Relaxed point defects in Ca2Ir2Al (C2/c)

Each is one defect in a periodic cell, named by the atoms that it adds and removes. Nearby atoms may have rearranged, and its site needn't be the most stable one. Unless it was free, the lattice is the bulk crystal's, which may come from another functional.

One Ca vacancy (Al12Ca23Ir24), relaxed in r2SCAN:
59
Lattice="-9.9222 0 0.017 14.8833 -8.6139 -0.0255 16.8462 -17.2278 14.6035" pbc="T T T"
Ir 6.256 -4.815 0.002
Ir 1.341 -2.059 0.043
Ir 11.251 -7.769 0.054
Ca 1.248 -4.965 1.013
Ca -3.726 -2.093 1.025
Al 9.565 -8.175 1.828
Al 4.649 -5.361 1.793
Al -0.37 -2.453 1.829
Ca 3.114 -7.903 2.522
Ca 7.897 -10.686 2.576
Ca -2.005 -5.027 2.572
Ir 12.803 -10.675 3.561
Ir 7.839 -7.795 3.583
Ir 2.896 -4.935 3.556
Ir 15.506 -12.344 3.688
Ir 10.544 -9.472 3.703
Ir 5.586 -6.596 3.729
Ca 10.421 -12.282 4.658
Ca 5.469 -9.405 4.694
Ca 0.535 -6.552 4.662
Al 18.748 -14.829 5.444
Al 13.775 -11.965 5.456
Al 8.804 -9.061 5.465
Ca 12.16 -15.129 6.229
Ca 7.198 -12.271 6.244
Ca 2.229 -9.396 6.259
Ir 17.013 -15.2 7.211
Ir 12.033 -12.32 7.217
Ir 7.087 -9.452 7.244
Ir 14.738 -16.39 7.366
Ir 9.769 -13.516 7.371
Ir 4.815 -10.653 7.371
Ca 19.591 -16.454 8.334
Ca 14.622 -13.578 8.321
Ca 9.666 -10.695 8.352
Al 13.005 -16.76 9.14
Al 8.042 -13.889 9.131
Al 3.066 -11.009 9.126
Ca 21.319 -19.318 9.891
Ca 16.335 -16.427 9.914
Ca 11.377 -13.573 9.915
Ir 16.247 -19.232 10.896
Ir 11.264 -16.386 10.908
Ir 6.311 -13.501 10.877
Ir 18.92 -20.93 10.981
Ir 13.978 -18.041 11.048
Ir 9.007 -15.184 11.045
Ca 23.798 -20.848 11.981
Ca 18.838 -18.015 11.969
Ca 13.799 -15.096 12.022
Al 22.144 -23.405 12.754
Al 17.22 -20.556 12.77
Al 12.24 -17.683 12.801
Ca 20.534 -20.848 13.545
Ca 15.712 -17.91 13.619
Ca 25.274 -23.882 13.724
Ir 20.404 -23.725 14.494
Ir 15.499 -20.939 14.534
Ir 10.547 -18.108 14.561
